Computed properties of GdTi2Mn3 (P4/mmm)

This crystal was derived from YTi2Ru3 (P4/mmm; itself a constructed crystal) by replacing Ru by Mn, then replacing Y by Gd.

PBEsol: plane-wave DFT (our DFT code), gave the structure
MACE-MPA-0: machine-learned potential, relaxed for itself
LDA: all-electron DFT (FLEUR), at the PBEsol geometry

Computing times, on virtual CPUs of a shared AMD EPYC server
Method | k-points | One run
PBEsol (our DFT code) | 13×13×4 | 66 s on 1 CPU
LDA (FLEUR) | 13×13×4 | not given
r2SCAN (our DFT code) | 13×13×4 | 69 s on 1 CPU
r2SCAN+SOC (VASP) | 13×13×4 | not given
MACE-MPA-0 | n/a | under 1 s on 1 CPU
PBEsol+DMFT (w2dynamics) | 16×16×6 | not given
One run is the wall time to compute the 6-atom cell from scratch, at fixed geometry with those k-points, plus any analysis of its bands, orbitals and charges, which differs between methods. DMFT's k-points and times are for primitive cells, which can have fewer atoms, and one run covers its bands and all the iterations of its loop.

The formation energy's elemental references include antiferromagnetic fcc Mn. PBEsol: Without U the 4f levels lie too near the Fermi level. LDA: The open 4f shell is treated as ordinary bands, which puts it at or too near the Fermi level, so gaps aren't realistic. The density of states is a broadened average over interpolated bands, and can be 20% or more from the value at the Fermi level itself. Bulk GdTi2Mn3 was computed with parallel spins. At its relaxed geometry under PBEsol, the lower of two antiparallel starts ends about 15 meV per magnetic atom lower, so the moment, gap and stability given are not the ground state's.

The crystal is tetragonal (P4/mmm). Its primitive cell in extended XYZ format, in Å:
6
Lattice="3.0593 0 0 0 3.0593 0 0 0 9.4958" pbc="T T T"
Ti 0 0 3.281
Ti 0 0 6.215
Gd 0 0 0
Mn 1.53 1.53 4.748
Mn 1.53 1.53 1.988
Mn 1.53 1.53 7.508

At 0 K, PBEsol finds no imaginary vibration at the zone centre.

Property | PBEsol | MACE-MPA-0 | LDA
Formation energy (eV/atom) | 0.012 | −0.028 | n/a
Spin moment per atom (μB) | 1.76 | n/a | 1.70
Volume per atom (Å³) | 14.81 | 16.02 | n/a
Bulk modulus (GPa) | 120 | 71 | n/a
Density of states at E_F (states/eV per atom) | 0.94 | n/a | 1.09

It has no band gap in PBEsol, and the states at the Fermi level are mainly Mn d. OFR2 in the program VASP has no result, as it failed a test of convergence. The hybrid HSE06 in our DFT code has no result, as its electronic state failed the program's own checks. Dynamical mean-field theory (PBEsol+DMFT in w2dynamics; U = 6 eV and J = 0.76 eV on Mn d; U = 3.7 eV and J = 0.57 eV on Ti d; no 4f states) describes the paramagnet at 600 K. Such results depend on U and J. The paramagnet is a metal whose quasiparticles are damped, so its mass enhancement is rough. It has a mass enhancement of 2.2 and unscreened d moments of up to 1.3 μB.